Relaxed point defects in SiLi2O3 (C2221)

Each is one defect in a periodic cell, named by the atoms that it adds and removes. Nearby atoms may have rearranged, and its site needn't be the most stable one. Unless it was free, the lattice is the bulk crystal's, which may come from another functional.

One Si vacancy (Li28O42Si13), relaxed in PBEsol:
83
Lattice="-9.0517 0 4.2225 6.7888 -6.1183 4.2225 6.7888 6.1183 4.2225" pbc="T T T"
O 0.994 -1.873 2.332
O -1.128 -0.159 2.3
Li -2.201 1.037 3.13
Li 2.213 0.973 3.14
Li 2.206 -3.047 3.187
Si -0.133 -1.049 3.168
Si 4.529 -1.047 3.187
Li 4.532 3.065 3.164
O 5.744 4.288 4.036
O 3.466 -1.864 4.069
O -8.001 0.004 4.133
O -0.972 -2.013 4.181
O -3.676 -0.05 4.241
O 0.806 0.023 4.211
O 5.37 0 4.228
O 3.446 1.842 4.349
O -1.065 1.934 4.424
O 7.164 -4.628 4.772
Li 2.179 -1.025 5.239
Si 2.273 -5.128 5.278
Li 0.073 -3.058 5.304
Li -6.849 -1.102 5.319
Li -2.244 -1.147 5.269
Li 6.786 -1.036 5.278
Si -4.506 1.003 5.278
Si 4.499 1.046 5.258
Si -0.02 1.054 5.26
Li 2.248 3.049 5.259
Li -2.288 3.085 5.302
Li 6.77 3.133 5.294
Li 4.312 -2.872 5.42
Li 4.579 5.02 5.385
O 7.776 -4.246 5.881
O 3.336 -4.261 6.112
O -1.175 -4.237 6.144
O 5.535 1.899 6.126
O -3.488 1.861 6.167
O 1.019 1.89 6.154
O -5.362 -0.033 6.334
O -0.86 0.024 6.337
O 3.658 0.026 6.336
O 8.183 0.004 6.332
O 5.529 -1.854 6.489
O 10.092 -1.861 6.474
O 1.071 -1.847 6.549
O 3.247 4.151 6.524
O -1.241 4.275 6.519
O -3.472 -1.952 6.599
Li -2.034 -3.025 7.309
Li 11.17 0.859 7.278
Li 0.033 -5.033 7.385
Li 2.28 -3.079 7.398
Li 6.659 -3.11 7.369
Si 9.023 -1.06 7.361
Si 0.018 -0.977 7.385
Si 4.514 -0.991 7.393
Li -2.261 1.114 7.395
Li 2.259 1.167 7.385
Li 6.769 1.179 7.39
Li -0.021 3.059 7.394
Li 4.546 3.061 7.418
Si 2.256 5.037 7.41
Si -2.242 5.143 7.433
O 7.979 -1.944 8.193
O 3.49 -1.854 8.27
O -1.014 -1.818 8.281
O 1.202 4.224 8.304
O 9.883 -0.055 8.437
O 0.858 0.05 8.451
O 5.374 0.017 8.451
O 1.263 -4.251 8.617
O 8.027 1.843 8.633
O -1.059 1.899 8.641
O 3.482 1.886 8.648
Li 0.084 -3 9.402
Li 2.265 -1.079 9.471
Li 6.794 -1.124 9.495
Si -0.02 1.053 9.51
Si 4.544 1.063 9.511
Li 2.248 3.064 9.529
O 1.023 1.871 10.413
O 8.223 -0.032 10.561
O 3.682 0.087 10.624
